Relaxed structures from a DFT study of the coincidence interface of Ir(111) with N-terminated TiN(111)

They can include metastable forms and reference structures, such as a clean host or a free molecule. Learned potentials proposed many of the starting structures, and made any amorphous part.

A slab (Ir62N52Ti39), relaxed in r2SCAN with the first 26 atoms held:
153
Lattice="10.8748 0 0 -5.4374 9.4178 0 0 0 28.4005" pbc="T T F"
Ti 4.599 0.247 21.178
Ti 7.527 0.972 21.178
Ti -0.42 1.696 21.178
Ti 2.508 2.421 21.178
Ti 5.435 3.145 21.178
Ti 8.363 3.87 21.178
Ti 0.416 4.594 21.178
Ti 3.344 5.318 21.178
Ti 6.272 6.043 21.178
Ti -1.675 6.767 21.178
Ti 1.253 7.492 21.178
Ti 4.181 8.216 21.178
Ti -3.766 8.941 21.178
N -0.002 0.006 22.4
N 2.926 0.73 22.4
N 5.854 1.455 22.4
N 8.781 2.179 22.4
N 0.834 2.904 22.4
N 3.762 3.628 22.4
N 6.69 4.353 22.4
N -1.257 5.077 22.4
N 1.671 5.801 22.4
N 4.599 6.526 22.4
N -3.348 7.25 22.4
N -0.42 7.975 22.4
N 2.508 8.699 22.4
Ir -1.161 2.05 6.726
Ir 1.569 2.033 6.711
Ir 4.29 2.034 6.709
Ir 6.999 2.043 6.716
Ir -2.512 4.399 6.702
Ir 0.206 4.382 6.706
Ir 2.929 4.38 6.711
Ir 5.65 4.39 6.713
Ir -3.85 6.749 6.722
Ir -1.132 6.743 6.703
Ir 1.583 6.737 6.699
Ir 4.291 6.737 6.731
Ir -5.215 9.112 6.744
Ir -2.495 9.102 6.713
Ir 0.217 9.096 6.706
Ir 2.919 9.102 6.733
Ir 5.644 1.238 8.888
Ir 0.196 1.269 8.894
Ir 2.924 1.259 8.889
Ir 8.355 1.255 8.89
Ir -1.152 3.621 8.89
Ir 1.563 3.61 8.888
Ir 4.298 3.604 8.89
Ir 7.012 3.611 8.894
Ir 0.215 5.948 8.886
Ir -2.491 5.971 8.879
Ir 2.938 5.953 8.881
Ir 5.665 5.967 8.883
Ir -3.859 8.324 8.886
Ir -1.14 8.303 8.891
Ir 1.568 8.29 8.884
Ir 4.291 8.321 8.88
Ir 4.294 0.436 11.078
Ir 6.987 0.423 11.083
Ir 1.533 0.495 11.09
Ir 9.691 0.483 11.1
Ir 0.168 2.841 11.107
Ir 2.9 2.817 11.081
Ir 5.656 2.825 11.07
Ir 8.344 2.853 11.115
Ir -1.131 5.18 11.083
Ir 1.581 5.153 11.1
Ir 4.327 5.176 11.078
Ir 7.061 5.221 11.103
Ir 0.223 7.463 11.11
Ir 2.946 7.505 11.087
Ir -2.487 7.558 11.096
Ir 5.665 7.554 11.095
Ir 4.262 2.018 13.184
Ir 6.818 1.857 13.298
Ir 9.519 2.052 13.299
Ir 1.414 2.189 13.272
Ir 3.112 4.309 13.284
Ir 5.873 4.387 13.282
Ir -2.263 4.611 13.27
Ir 1.675 6.584 13.261
Ir 4.368 6.71 13.261
Ir -3.788 6.862 13.262
Ir 0.093 8.841 13.293
Ir 2.848 9.011 13.264
Ir -5.285 9.18 13.259
Ir -2.574 9.273 13.275
N -1.294 5.074 15
N 2.958 0.691 15.136
N 5.882 1.503 15.101
N 0.898 2.866 15.1
N 3.728 3.645 15.125
N 6.63 4.328 15.149
N 1.643 5.873 15.127
N -0.392 8.031 15.082
N 8.842 2.145 15.19
N 4.562 6.547 15.237
N -3.372 7.211 15.181
N 2.545 8.744 15.222
N -5.393 9.393 15.235
Ti -0.776 3.392 15.969
Ti -2.948 5.51 16.038
Ti -0.07 6.305 15.967
Ti 9.262 0.487 16.136
Ti 1.313 1.207 16.118
Ti 4.197 1.953 16.129
Ti 7.134 2.643 16.12
Ti 2.073 4.156 16.052
Ti 4.99 4.834 16.125
Ti 2.888 7.051 16.132
Ti 5.857 7.701 16.131
Ti -2.086 8.439 16.071
Ti 0.832 9.213 16.115
N 4.612 0.253 17.421
N -0.4 1.702 17.444
N 2.513 2.418 17.423
N 5.433 3.152 17.431
N 8.368 3.879 17.408
N 0.407 4.595 17.383
N 3.33 5.318 17.441
N 6.27 6.038 17.45
N -1.661 6.764 17.4
N 1.249 7.507 17.433
N 7.535 0.984 17.451
N 4.187 8.219 17.477
N -3.749 8.936 17.454
Ti 2.95 0.715 18.641
Ti 5.857 1.473 18.643
Ti 8.79 2.202 18.633
Ti 0.84 2.897 18.614
Ti 3.743 3.621 18.633
Ti 6.673 4.359 18.635
Ti -1.252 5.077 18.598
Ti 1.662 5.806 18.626
Ti -3.334 7.243 18.637
Ti -0.399 7.978 18.615
Ti 0.017 0.004 18.66
Ti 4.586 6.526 18.657
Ti 2.51 8.729 18.652
N 9.206 0.495 19.806
N 1.257 1.219 19.8
N 4.182 1.939 19.805
N 7.115 2.667 19.8
N -0.834 3.396 19.787
N 2.083 4.117 19.793
N 5.019 4.837 19.804
N -2.92 5.56 19.789
N -0.004 6.281 19.785
N 2.92 7.006 19.802
N 5.86 7.733 19.805
N -2.089 8.454 19.797
N 0.835 9.182 19.802

A slab (Ir63N52Ti39), relaxed in r2SCAN with the first 26 atoms held:
154
Lattice="10.8748 0 0 -5.4374 9.4178 0 0 0 28.4005" pbc="T T F"
Ti 4.595 0.245 21.178
Ti 7.523 0.969 21.178
Ti -0.424 1.693 21.178
Ti 2.504 2.418 21.178
Ti 5.432 3.142 21.178
Ti 8.359 3.867 21.178
Ti 0.412 4.591 21.178
Ti 3.34 5.316 21.178
Ti 6.268 6.04 21.178
Ti -1.679 6.765 21.178
Ti 1.249 7.489 21.178
Ti 4.177 8.214 21.178
Ti -3.77 8.938 21.178
N 10.869 0.003 22.4
N 2.922 0.728 22.4
N 5.85 1.452 22.4
N 8.778 2.176 22.4
N 0.831 2.901 22.4
N 3.758 3.625 22.4
N 6.686 4.35 22.4
N -1.261 5.074 22.4
N 1.667 5.799 22.4
N 4.595 6.523 22.4
N -3.352 7.248 22.4
N -0.424 7.972 22.4
N 2.504 8.697 22.4
Ir 1.534 1.51 6.689
Ir 4.252 1.516 6.69
Ir 6.967 1.522 6.686
Ir 9.689 1.506 6.687
Ir 0.171 3.858 6.686
Ir 2.894 3.861 6.695
Ir 5.608 3.873 6.686
Ir 8.331 3.867 6.688
Ir -1.176 6.223 6.687
Ir 1.528 6.212 6.71
Ir 4.266 6.22 6.71
Ir 6.983 6.222 6.686
Ir -2.539 8.577 6.689
Ir 0.17 8.58 6.696
Ir 2.89 8.587 6.71
Ir 5.619 8.579 6.696
Ir 0.164 0.735 8.87
Ir 2.895 0.728 8.861
Ir 5.611 0.73 8.868
Ir 8.32 0.738 8.864
Ir -1.194 3.082 8.866
Ir 1.535 3.08 8.867
Ir 4.266 3.089 8.87
Ir 6.977 3.092 8.865
Ir -2.538 5.428 8.866
Ir 0.174 5.423 8.864
Ir 2.898 5.437 8.864
Ir 5.627 5.442 8.864
Ir -3.9 7.792 8.867
Ir -1.184 7.778 8.871
Ir 1.534 7.789 8.864
Ir 4.253 7.794 8.864
Ir 2.905 2.307 11.04
Ir -1.182 9.345 11.044
Ir -3.915 9.368 11.042
Ir 0.152 2.276 11.082
Ir 5.604 2.327 11.086
Ir 8.297 2.308 11.084
Ir -1.175 4.617 11.083
Ir 1.552 4.64 11.067
Ir 4.288 4.68 11.077
Ir 6.999 4.676 11.085
Ir -2.512 6.998 11.084
Ir 0.185 6.963 11.076
Ir 2.896 7.007 11.082
Ir 5.617 7.027 11.067
Ir 1.517 9.354 11.069
Ir 4.213 9.376 11.076
Ir 1.539 1.495 13.223
Ir 4.223 1.51 13.228
Ir -2.527 8.589 13.232
Ir 6.818 1.47 13.276
Ir 9.53 1.603 13.259
Ir 0.289 3.759 13.273
Ir 3.026 3.864 13.265
Ir 5.778 3.964 13.264
Ir -1.175 6.033 13.26
Ir 1.564 6.148 13.255
Ir 4.31 6.279 13.254
Ir 7.017 6.37 13.273
Ir 0.114 8.467 13.263
Ir 2.823 8.593 13.254
Ir 5.556 8.686 13.262
N 2.923 0.729 14.954
N 5.89 1.439 15.128
N 8.857 2.146 15.101
N 0.818 2.936 15.11
N 6.612 4.294 15.096
N -1.28 5.162 15.099
N -3.386 7.227 15.111
N 3.681 3.611 15.164
N 1.637 5.859 15.229
N 4.547 6.471 15.229
N -0.403 8.045 15.17
N 2.564 8.688 15.232
N -5.399 9.365 15.167
Ti 7.163 2.63 16.011
Ti -0.847 3.452 16.012
Ti -2.997 5.523 16.006
Ti 9.278 0.489 16.101
Ti 1.269 1.229 16.118
Ti 4.179 1.904 16.115
Ti 2.05 4.141 16.107
Ti 4.967 4.756 16.1
Ti -0.056 6.356 16.098
Ti 2.916 7.005 16.144
Ti 5.829 7.686 16.105
Ti -2.129 8.467 16.119
Ti 0.875 9.19 16.11
N 4.588 0.25 17.417
N 7.532 0.978 17.435
N -0.415 1.691 17.417
N 2.499 2.413 17.414
N 5.42 3.134 17.418
N 8.356 3.868 17.388
N 0.397 4.595 17.431
N 6.268 6.028 17.43
N -1.685 6.777 17.417
N -3.766 8.94 17.415
N 3.327 5.309 17.466
N 1.245 7.501 17.468
N 4.186 8.209 17.466
Ti 2.92 0.729 18.634
Ti 5.839 1.473 18.621
Ti 8.785 2.175 18.617
Ti 0.816 2.883 18.62
Ti 3.725 3.612 18.636
Ti 6.68 4.345 18.615
Ti -1.266 5.084 18.615
Ti -3.332 7.248 18.618
Ti -0.422 8.006 18.638
Ti -5.416 9.401 18.636
Ti 1.65 5.798 18.655
Ti 4.601 6.51 18.655
Ti 2.511 8.709 18.657
N 9.195 0.495 19.798
N 1.247 1.213 19.8
N 4.177 1.935 19.8
N 7.109 2.663 19.786
N -0.849 3.388 19.786
N 2.08 4.109 19.803
N 5.018 4.828 19.797
N -2.936 5.551 19.786
N -0.015 6.279 19.797
N 2.921 7.006 19.806
N 5.85 7.727 19.803
N -2.1 8.454 19.799
N 0.832 9.183 19.803

A slab (Ir63N52Ti39), relaxed in r2SCAN with the first 26 atoms held:
154
Lattice="10.8748 0 0 -5.4374 9.4178 0 0 0 28.4005" pbc="T T F"
Ti 4.599 0.246 21.178
Ti 7.527 0.971 21.178
Ti -0.42 1.695 21.178
Ti 2.508 2.42 21.178
Ti 5.436 3.144 21.178
Ti 8.363 3.869 21.178
Ti 0.416 4.593 21.178
Ti 3.344 5.318 21.178
Ti 6.272 6.042 21.178
Ti -1.675 6.766 21.178
Ti 1.253 7.491 21.178
Ti 4.181 8.215 21.178
Ti -3.766 8.94 21.178
N -0.002 0.005 22.4
N 2.926 0.729 22.4
N 5.854 1.454 22.4
N 8.782 2.178 22.4
N 0.835 2.903 22.4
N 3.763 3.627 22.4
N 6.69 4.352 22.4
N -1.257 5.076 22.4
N 1.671 5.801 22.4
N 4.599 6.525 22.4
N -3.348 7.249 22.4
N -0.42 7.974 22.4
N 2.508 8.698 22.4
Ir 1.548 0.719 6.681
Ir 4.259 0.721 6.698
Ir 6.997 0.707 6.697
Ir 9.708 0.711 6.68
Ir 0.189 3.067 6.683
Ir 2.907 3.08 6.687
Ir 5.634 3.081 6.695
Ir 8.355 3.065 6.683
Ir -1.166 5.428 6.675
Ir 1.555 5.43 6.678
Ir 4.281 5.427 6.679
Ir 6.995 5.433 6.678
Ir -2.524 7.79 6.677
Ir 0.192 7.779 6.681
Ir 2.919 7.777 6.68
Ir 5.634 7.783 6.685
Ir 6.993 2.279 8.848
Ir -2.516 4.633 8.849
Ir 0.193 4.642 8.846
Ir -1.168 6.993 8.845
Ir 1.55 6.996 8.85
Ir -1.163 2.273 8.863
Ir 1.551 2.294 8.863
Ir 4.268 2.291 8.858
Ir 5.643 4.648 8.85
Ir 2.916 4.654 8.852
Ir -3.885 6.997 8.862
Ir 4.28 7.001 8.866
Ir -5.246 9.344 8.866
Ir 0.191 9.349 8.857
Ir 2.913 9.341 8.865
Ir -2.536 9.352 8.854
Ir 5.602 1.486 11.041
Ir 7.03 3.832 11.029
Ir 4.291 3.91 11.032
Ir -1.209 8.551 11.049
Ir 8.365 1.448 11.079
Ir 0.21 1.485 11.078
Ir 2.886 1.525 11.051
Ir -1.147 3.827 11.069
Ir 1.569 3.887 11.065
Ir -2.529 6.193 11.065
Ir 0.181 6.21 11.068
Ir 2.926 6.241 11.074
Ir 5.659 6.226 11.072
Ir 4.283 8.544 11.083
Ir -3.899 8.554 11.067
Ir 1.523 8.563 11.064
Ir 5.648 3.072 13.124
Ir 4.178 0.763 13.223
Ir -1.172 5.362 13.246
Ir 1.568 5.506 13.249
Ir -2.673 7.688 13.24
Ir 0.064 7.792 13.249
Ir 9.841 0.589 13.259
Ir 6.812 0.74 13.282
Ir 1.613 0.757 13.281
Ir 8.443 2.9 13.278
Ir 0.296 3.069 13.252
Ir 3.022 3.239 13.25
Ir 7.047 5.249 13.265
Ir 4.361 5.648 13.265
Ir 2.812 7.894 13.264
N 10.851 0.03 15.002
N 2.92 0.709 15.015
N 5.96 1.411 15.122
N 6.687 4.437 15.13
N 4.613 6.499 15.086
N -3.359 7.314 15.095
N 2.56 8.649 15.138
N 8.772 2.249 15.175
N 0.76 2.903 15.199
N 3.683 3.564 15.166
N -1.259 5.134 15.229
N 1.662 5.75 15.228
N -0.343 7.958 15.209
Ti 4.213 1.874 16.025
Ti 9.233 0.523 16.092
Ti 1.241 1.191 16.111
Ti 7.107 2.729 16.062
Ti -0.868 3.433 16.124
Ti 2.052 4.048 16.114
Ti 4.96 4.82 16.051
Ti -2.957 5.64 16.094
Ti 0.022 6.288 16.135
Ti 2.949 6.973 16.089
Ti 5.829 7.755 16.077
Ti -2.058 8.444 16.081
Ti 0.924 9.165 16.107
N 4.595 0.252 17.406
N 7.543 0.967 17.428
N -0.422 1.693 17.427
N 2.502 2.404 17.424
N 5.437 3.141 17.394
N 8.354 3.883 17.447
N 3.352 5.312 17.434
N 6.267 6.058 17.411
N -1.682 6.781 17.443
N 4.189 8.214 17.405
N -3.774 8.949 17.392
N 0.412 4.592 17.475
N 1.268 7.488 17.457
Ti 2.912 0.739 18.612
Ti 5.85 1.453 18.616
Ti 8.767 2.163 18.638
Ti 3.766 3.615 18.623
Ti 6.689 4.363 18.621
Ti 4.62 6.526 18.623
Ti -3.356 7.285 18.622
Ti -0.426 7.993 18.644
Ti 2.524 8.686 18.634
Ti 5.433 9.417 18.625
Ti 0.814 2.894 18.651
Ti -1.274 5.092 18.655
Ti 1.682 5.796 18.655
N 9.2 0.49 19.799
N 1.255 1.21 19.797
N 4.185 1.937 19.788
N 7.105 2.664 19.79
N -0.841 3.387 19.803
N 2.094 4.106 19.8
N 5.016 4.832 19.79
N -2.937 5.559 19.798
N -0.003 6.287 19.805
N 2.929 7.008 19.802
N 5.852 7.733 19.8
N -2.092 8.46 19.797
N 0.835 9.187 19.796

A slab (Ir64N52Ti39), relaxed in r2SCAN with the first 26 atoms held:
155
Lattice="10.8748 0 0 -5.4374 9.4178 0 0 0 28.4005" pbc="T T F"
Ti 4.599 0.251 21.178
Ti 7.527 0.975 21.178
Ti -0.42 1.699 21.178
Ti 2.508 2.424 21.178
Ti 5.435 3.148 21.178
Ti 8.363 3.873 21.178
Ti 0.416 4.597 21.178
Ti 3.344 5.322 21.178
Ti 6.272 6.046 21.178
Ti -1.675 6.771 21.178
Ti 1.253 7.495 21.178
Ti 4.181 8.219 21.178
Ti -3.766 8.944 21.178
N -0.002 0.009 22.4
N 2.926 0.734 22.4
N 5.854 1.458 22.4
N 8.781 2.182 22.4
N 0.834 2.907 22.4
N 3.762 3.631 22.4
N 6.69 4.356 22.4
N -1.257 5.08 22.4
N 1.671 5.805 22.4
N 4.599 6.529 22.4
N -3.348 7.254 22.4
N -0.42 7.978 22.4
N 2.508 8.702 22.4
Ir 4.181 8.219 6.642
Ir 0.109 1.159 6.652
Ir 2.822 1.155 6.652
Ir 5.541 1.157 6.652
Ir 8.267 1.16 6.652
Ir -1.253 3.513 6.655
Ir 1.461 3.514 6.658
Ir 4.179 3.511 6.652
Ir 6.903 3.509 6.658
Ir -2.616 5.861 6.655
Ir 0.099 5.867 6.655
Ir 2.814 5.87 6.652
Ir 5.54 5.858 6.652
Ir -3.976 8.211 6.652
Ir -1.26 8.217 6.658
Ir 1.456 8.223 6.652
Ir 1.466 0.364 8.825
Ir 4.182 0.375 8.823
Ir 6.903 0.379 8.825
Ir 9.623 0.372 8.815
Ir 0.107 2.718 8.834
Ir 2.823 2.722 8.823
Ir 5.536 2.725 8.823
Ir 8.261 2.729 8.835
Ir -1.257 5.08 8.827
Ir 1.458 5.08 8.835
Ir 4.172 5.08 8.825
Ir 6.89 5.081 8.834
Ir -2.615 7.432 8.835
Ir 0.107 7.443 8.834
Ir 2.818 7.439 8.815
Ir 5.538 7.43 8.815
Ir 1.479 1.909 11.045
Ir 6.9 1.968 11.042
Ir 9.647 1.953 11.041
Ir 0.107 4.281 11.015
Ir 2.798 4.282 11.042
Ir 5.503 4.297 11.045
Ir 8.244 4.299 11.015
Ir 4.139 6.635 11.004
Ir 6.895 6.619 11.041
Ir -1.247 6.661 11.015
Ir 1.437 6.669 11.041
Ir -2.593 8.991 11.042
Ir 0.122 9.035 11.045
Ir 2.829 9.048 11.004
Ir 5.574 8.976 11.004
Ir 4.181 1.941 11.055
Ir 4.181 8.219 13.091
Ir 0.159 0.991 13.245
Ir 2.85 1.087 13.235
Ir 5.585 1.216 13.235
Ir 1.391 3.41 13.245
Ir -1.255 3.535 13.195
Ir 4.107 3.52 13.235
Ir 6.847 3.622 13.245
Ir -2.596 5.851 13.195
Ir 0.08 5.855 13.195
Ir 5.369 5.899 13.245
Ir -1.134 8.209 13.245
Ir 1.577 8.351 13.245
Ir 8.34 1.276 13.266
Ir 2.677 5.875 13.266
Ir -3.912 8.09 13.266
N -1.257 5.08 14.954
N -0.014 0.128 15.142
N 8.756 2.147 15.106
N 1.715 5.8 15.106
N 4.708 6.481 15.142
N -3.366 7.294 15.106
N 2.411 8.632 15.142
N 2.897 0.801 15.217
N 5.81 1.4 15.217
N 0.861 2.988 15.158
N 3.835 3.622 15.217
N 6.748 4.292 15.158
N -0.504 7.96 15.158
Ti 9.131 0.466 16.04
Ti 2.983 6.966 16.04
Ti 5.866 7.809 16.04
Ti 1.217 1.306 16.105
Ti 4.181 1.941 16.135
Ti 7.093 2.614 16.091
Ti -0.869 3.403 16.106
Ti 2.141 4.127 16.091
Ti 5.113 4.825 16.105
Ti -2.904 5.583 16.106
Ti 0.002 6.255 16.106
Ti -2.13 8.5 16.091
Ti 0.775 9.109 16.105
N 7.526 0.966 17.434
N -0.427 1.717 17.423
N 8.371 3.874 17.41
N 0.412 4.604 17.41
N 3.352 5.326 17.434
N 6.29 6.044 17.423
N -1.678 6.763 17.41
N 1.241 7.48 17.423
N 4.181 8.219 17.396
N -3.774 8.949 17.434
N 4.587 0.243 17.462
N 2.507 2.438 17.462
N 5.448 3.142 17.462
Ti -0.007 0.018 18.621
Ti 8.802 2.186 18.621
Ti 0.835 2.941 18.635
Ti 6.719 4.338 18.635
Ti -1.257 5.08 18.629
Ti 1.658 5.821 18.621
Ti 4.609 6.529 18.621
Ti -3.356 7.234 18.621
Ti -0.45 7.962 18.635
Ti 2.503 8.694 18.621
Ti 2.911 0.731 18.655
Ti 5.863 1.446 18.655
Ti 3.768 3.645 18.655
N 9.198 0.487 19.789
N 1.246 1.215 19.798
N 4.181 1.941 19.804
N 7.109 2.663 19.803
N -0.84 3.39 19.799
N 2.091 4.116 19.803
N 5.019 4.845 19.798
N -2.929 5.565 19.799
N -0.001 6.286 19.799
N 2.931 7.013 19.789
N 5.85 7.74 19.789
N -2.096 8.462 19.803
N 0.839 9.181 19.798

A slab (Ir64N52Ti39), relaxed in r2SCAN with the first 26 atoms held:
155
Lattice="10.8748 0 0 -5.4374 9.4178 0 0 0 28.4005" pbc="T T F"
Ti 4.598 0.247 21.178
Ti 7.526 0.971 21.178
Ti -0.421 1.696 21.178
Ti 2.506 2.42 21.178
Ti 5.434 3.145 21.178
Ti 8.362 3.869 21.178
Ti 0.415 4.594 21.178
Ti 3.343 5.318 21.178
Ti 6.271 6.043 21.178
Ti -1.676 6.767 21.178
Ti 1.252 7.491 21.178
Ti 4.18 8.216 21.178
Ti -3.767 8.94 21.178
N -0.003 0.005 22.4
N 2.925 0.73 22.4
N 5.853 1.454 22.4
N 8.78 2.179 22.4
N 0.833 2.903 22.4
N 3.761 3.628 22.4
N 6.689 4.352 22.4
N -1.258 5.077 22.4
N 1.67 5.801 22.4
N 4.598 6.525 22.4
N -3.349 7.25 22.4
N -0.421 7.974 22.4
N 2.506 8.699 22.4
Ir 8.337 3.812 6.642
Ir 1.541 1.454 6.655
Ir 4.255 1.46 6.655
Ir 6.971 1.463 6.652
Ir 9.697 1.45 6.651
Ir 0.18 3.804 6.652
Ir 2.897 3.81 6.658
Ir 5.613 3.817 6.651
Ir -1.172 6.17 6.653
Ir 1.542 6.166 6.653
Ir 4.26 6.168 6.652
Ir 6.986 6.17 6.651
Ir -2.534 8.523 6.654
Ir 0.18 8.525 6.659
Ir 2.899 8.522 6.652
Ir 5.622 8.52 6.657
Ir 0.172 0.673 8.834
Ir 2.901 0.673 8.827
Ir 5.614 0.674 8.836
Ir 8.328 0.673 8.825
Ir -1.18 3.022 8.815
Ir 1.543 3.025 8.836
Ir 4.264 3.035 8.835
Ir 6.974 3.031 8.815
Ir -2.533 5.383 8.816
Ir 0.186 5.375 8.824
Ir 2.902 5.386 8.824
Ir 5.622 5.388 8.825
Ir -3.895 7.739 8.833
Ir -1.173 7.729 8.835
Ir 1.542 7.734 8.823
Ir 4.255 7.737 8.823
Ir 0.178 2.214 11.04
Ir 8.296 2.226 11.005
Ir 2.908 2.256 11.015
Ir 5.589 2.261 11.046
Ir -1.145 4.568 11.003
Ir 1.564 4.587 11.043
Ir 4.278 4.63 11.045
Ir 6.985 4.64 11.006
Ir 0.199 6.921 11.045
Ir -2.508 6.961 11.035
Ir 5.618 6.981 11.037
Ir -3.91 9.31 11.012
Ir -1.178 9.291 11.021
Ir 1.515 9.297 11.044
Ir 4.224 9.309 11.045
Ir 2.9 6.955 11.055
Ir 8.335 3.81 13.092
Ir 1.563 1.446 13.186
Ir 4.217 1.439 13.207
Ir 9.53 1.499 13.249
Ir 3.026 3.81 13.246
Ir 5.733 3.952 13.248
Ir -1.122 6.006 13.239
Ir 1.573 6.108 13.235
Ir 4.307 6.237 13.234
Ir 0.113 8.429 13.242
Ir -2.536 8.522 13.197
Ir 2.829 8.541 13.235
Ir 5.569 8.64 13.247
Ir 6.824 1.473 13.269
Ir 0.25 3.691 13.267
Ir 7.059 6.276 13.26
N 2.934 0.735 14.961
N 5.906 1.437 15.124
N 8.888 2.125 15.137
N 0.809 2.936 15.112
N 6.592 4.275 15.138
N -1.269 5.189 15.148
N -3.366 7.222 15.077
N -5.386 9.356 15.149
N 3.678 3.601 15.158
N 1.641 5.854 15.219
N 4.552 6.457 15.213
N -0.392 8.05 15.166
N 2.58 8.678 15.218
Ti 7.168 2.613 16.038
Ti -0.83 3.452 16.046
Ti -3 5.536 16.034
Ti 9.293 0.468 16.107
Ti 1.279 1.226 16.104
Ti 4.187 1.897 16.103
Ti 2.05 4.137 16.094
Ti 4.957 4.751 16.105
Ti -0.038 6.365 16.105
Ti 2.926 6.996 16.135
Ti 5.838 7.678 16.083
Ti -2.12 8.466 16.11
Ti 0.892 9.185 16.094
N 4.594 0.249 17.413
N 7.537 0.97 17.437
N -0.403 1.689 17.423
N 2.503 2.41 17.412
N 5.423 3.126 17.425
N 8.361 3.866 17.396
N 0.407 4.594 17.437
N 6.273 6.031 17.427
N -1.683 6.78 17.422
N -3.759 8.937 17.406
N 3.331 5.305 17.462
N 1.252 7.5 17.464
N 4.194 8.205 17.458
Ti 2.924 0.728 18.63
Ti 5.84 1.468 18.622
Ti 8.791 2.174 18.623
Ti 0.824 2.88 18.623
Ti 3.733 3.61 18.636
Ti 6.687 4.342 18.62
Ti -1.265 5.084 18.621
Ti -3.329 7.252 18.617
Ti -0.42 8.004 18.638
Ti -5.409 9.402 18.632
Ti 1.655 5.795 18.655
Ti 4.61 6.512 18.652
Ti 2.515 8.708 18.656
N 9.2 0.492 19.798
N 1.253 1.212 19.8
N 4.181 1.933 19.8
N 7.113 2.661 19.789
N -0.843 3.387 19.789
N 2.086 4.109 19.803
N 5.021 4.828 19.797
N -2.933 5.552 19.788
N -0.01 6.28 19.799
N 2.926 7.006 19.804
N 5.854 7.727 19.802
N -2.096 8.455 19.799
N 0.836 9.181 19.803
